Relaxed structures: Al0.125Ga0.875N/Al0.875Ga0.125N on Al0.1875Ga0.8125N(0001)

Each layer is strained to the substrate's lattice, and an alloy is one quasirandom cell.

Bulk Al0.125Ga0.875N, strained in its (0001) plane (Al0.125Ga0.875N), relaxed in r2SCAN+rVV10:
{"group": "Cm", "cell": {"a": 10.971, "b": 6.334, "c": 10.323, "beta": 90.0}, "sites": [["Al", "2a", 0.1672, 0.5, 0.627], ["Al", "2a", 0.3331, 0.5, 0.8746], ["Ga", "2a", 0.1665, 0, 0.6254], ["Ga", "2a", 0.1665, 0, 0.1255], ["Ga", "2a", 0.167, 0.5, 0.1242], ["Ga", "2a", 0.3327, 0.5, 0.3762], ["Ga", "2a", 0.3335, 0, 0.8755], ["Ga", "2a", 0.3336, 0, 0.3754], ["Ga", "4b", 0.0834, 0.2506, 0.8745], ["Ga", "4b", 0.0837, 0.2514, 0.3763], ["Ga", "4b", 0.4164, 0.2511, 0.6263], ["Ga", "4b", 0.4166, 0.2507, 0.1244], ["N", "2a", 0.1664, 0, 0.9368], ["N", "2a", 0.1667, 0, 0.4367], ["N", "2a", 0.167, 0.5, 0.4432], ["N", "2a", 0.1704, 0.5, 0.9352], ["N", "2a", 0.3296, 0.5, 0.6907], ["N", "2a", 0.3331, 0.5, 0.1877], ["N", "2a", 0.3333, 0, 0.6872], ["N", "2a", 0.3336, 0, 0.1862], ["N", "4b", 0.0833, 0.2508, 0.1871], ["N", "4b", 0.0851, 0.2554, 0.6853], ["N", "4b", 0.415, 0.256, 0.9347], ["N", "4b", 0.4166, 0.2503, 0.4376]]}

A superlattice of the two layers (26 Al, 22 Ga and 48 N atoms), relaxed in r2SCAN:
96
Lattice="6.334 0 0 -3.167 5.4854 0 0 0 30.3369" pbc="T T T"
N 4.788 0.932 0.649
N 0 3.617 0.645
N 3.168 3.661 0.634
N 1.546 0.932 0.656
Al 0 1.832 1.271
Ga 3.168 1.827 1.267
Ga -1.579 4.569 1.28
Ga 1.58 4.57 1.278
N 3.167 1.829 3.22
N 0 1.871 3.182
N -1.549 4.551 3.244
N 1.549 4.552 3.242
Ga 1.576 0.918 3.837
Ga 4.758 0.918 3.838
Al 0 3.65 3.835
Ga 3.167 3.659 3.851
N 0 3.653 5.742
N 1.582 0.916 5.799
N 4.752 0.915 5.8
N 3.167 3.656 5.811
Ga 0 1.835 6.426
Ga 3.167 1.826 6.437
Ga -1.574 4.568 6.423
Ga 1.575 4.568 6.424
N 0 1.831 8.386
N 3.167 1.825 8.403
N -1.578 4.572 8.391
N 1.578 4.572 8.391
Ga 1.579 0.915 9.034
Ga 4.755 0.915 9.033
Ga 0 3.654 9.035
Ga 3.167 3.66 9.02
N 1.545 0.933 11.005
N 4.789 0.933 11.005
N 0 3.617 10.999
N 3.167 3.661 10.981
Al 0 1.833 11.616
Ga 3.167 1.828 11.605
Ga -1.58 4.571 11.619
Ga 1.58 4.571 11.618
N -0.001 1.872 13.526
N 3.168 1.83 13.56
N -1.548 4.552 13.584
N 1.548 4.552 13.585
Ga 1.576 0.919 14.182
Ga 4.758 0.918 14.182
Al 0 3.651 14.182
Ga 3.167 3.659 14.194
N 1.581 0.916 16.145
N 0 3.653 16.093
N 4.753 0.916 16.15
N 3.166 3.656 16.156
Al 0.001 1.834 16.702
Al 3.166 1.827 16.706
Al -1.577 4.569 16.694
Al 1.577 4.569 16.699
N 0.002 1.83 18.595
N 3.165 1.826 18.597
N -1.58 4.572 18.587
N 1.58 4.57 18.598
Al 1.583 0.912 19.17
Al 4.751 0.917 19.165
Al -0.004 3.656 19.167
Al 3.171 3.656 19.158
N 3.205 3.638 21.05
N 1.583 0.911 21.07
N 4.751 0.954 21.06
N -0.038 3.637 21.055
Al 0.003 1.829 21.645
Al 3.164 1.83 21.642
Ga 1.584 4.567 21.649
Al -1.584 4.571 21.653
N 0.035 1.849 23.54
N 3.131 1.85 23.539
N 1.584 4.53 23.599
N -1.584 4.571 23.559
Al 1.584 0.914 24.136
Al -0.007 3.654 24.147
Al 3.174 3.653 24.15
Ga 4.75 0.922 24.151
N 1.584 0.914 26.037
N -0.003 3.655 26.044
N 3.17 3.654 26.049
N 4.75 0.917 26.103
Al 0.007 1.831 26.627
Al 3.161 1.829 26.634
Al -1.582 4.572 26.621
Al 1.582 4.564 26.625
N 0.004 1.829 28.516
N 3.163 1.827 28.527
N -1.581 4.573 28.517
N 1.582 4.569 28.519
Al 1.579 0.914 29.097
Al 4.755 0.914 29.087
Al 0 3.654 29.09
Al 3.167 3.659 29.084

A superlattice of the two layers (24 Al, 24 Ga and 48 N atoms), relaxed in r2SCAN:
96
Lattice="6.334 0 0 -3.167 5.4854 0 0 0 30.3369" pbc="T T T"
N 3.167 1.829 0.617
N 0 1.869 0.636
N -1.548 4.551 0.638
N 1.549 4.551 0.696
Ga 1.583 0.914 1.261
Ga 4.751 0.921 1.273
Al -0.007 3.653 1.267
Ga 3.174 3.654 1.275
N 1.584 0.914 3.22
N 4.749 0.917 3.228
N -0.004 3.655 3.169
N 3.169 3.655 3.232
Ga 0.001 1.835 3.844
Ga -1.576 4.569 3.849
Ga 1.574 4.568 3.842
Ga 3.165 1.827 3.862
N 0 1.831 5.802
N 3.166 1.826 5.823
N -1.579 4.573 5.812
N 1.578 4.572 5.807
Ga 4.756 0.915 6.448
Ga 0 3.654 6.45
Ga 3.166 3.661 6.438
Ga 1.578 0.915 6.451
N 1.545 0.933 8.418
N 4.789 0.933 8.416
N 0 3.617 8.41
N 3.167 3.661 8.395
Al 0 1.832 9.026
Ga 3.167 1.828 9.015
Ga -1.58 4.571 9.029
Ga 1.579 4.571 9.029
N -0.001 1.871 10.932
N 3.167 1.83 10.967
N -1.549 4.552 10.99
N 1.548 4.552 10.99
Ga 1.576 0.919 11.583
Ga 4.758 0.918 11.586
Al 0 3.651 11.583
Ga 3.167 3.66 11.595
N 1.581 0.916 13.54
N 4.753 0.915 13.544
N 0.001 3.653 13.487
N 3.166 3.657 13.551
Ga 0.001 1.835 14.172
Ga 3.166 1.826 14.175
Ga -1.576 4.569 14.164
Ga 1.576 4.568 14.17
N 0.002 1.83 16.138
N 3.166 1.826 16.14
N -1.58 4.572 16.13
N 1.58 4.57 16.142
Al 1.584 0.912 16.7
Al 4.751 0.917 16.697
Al -0.004 3.656 16.699
Al 3.172 3.656 16.69
N 1.583 0.911 18.598
N 4.751 0.954 18.589
N -0.038 3.637 18.585
N 3.206 3.638 18.579
Al 0.004 1.829 19.172
Al 3.164 1.83 19.17
Al -1.584 4.572 19.179
Ga 1.585 4.568 19.176
N 0.036 1.849 21.064
N 3.132 1.85 21.062
N 1.584 4.531 21.122
N -1.584 4.571 21.082
Al 1.584 0.914 21.656
Ga 4.75 0.922 21.674
Al -0.007 3.654 21.668
Al 3.174 3.653 21.668
N 1.584 0.914 23.552
N 4.75 0.916 23.622
N -0.002 3.654 23.562
N 3.17 3.654 23.562
Al 0.008 1.83 24.144
Al 3.159 1.83 24.146
Al -1.583 4.573 24.132
Al 1.584 4.563 24.142
N 0.006 1.828 26.03
N 3.161 1.828 26.034
N -1.584 4.574 26.023
N 1.584 4.567 26.034
Al 1.582 0.912 26.609
Al 4.752 0.916 26.593
Al -0.003 3.655 26.596
Al 3.17 3.657 26.599
N 1.582 0.912 28.505
N 4.752 0.953 28.483
N -0.036 3.637 28.48
N 3.203 3.639 28.487
Al 0 1.831 29.075
Al 3.167 1.828 29.065
Al -1.581 4.57 29.077
Ga 1.581 4.57 29.083
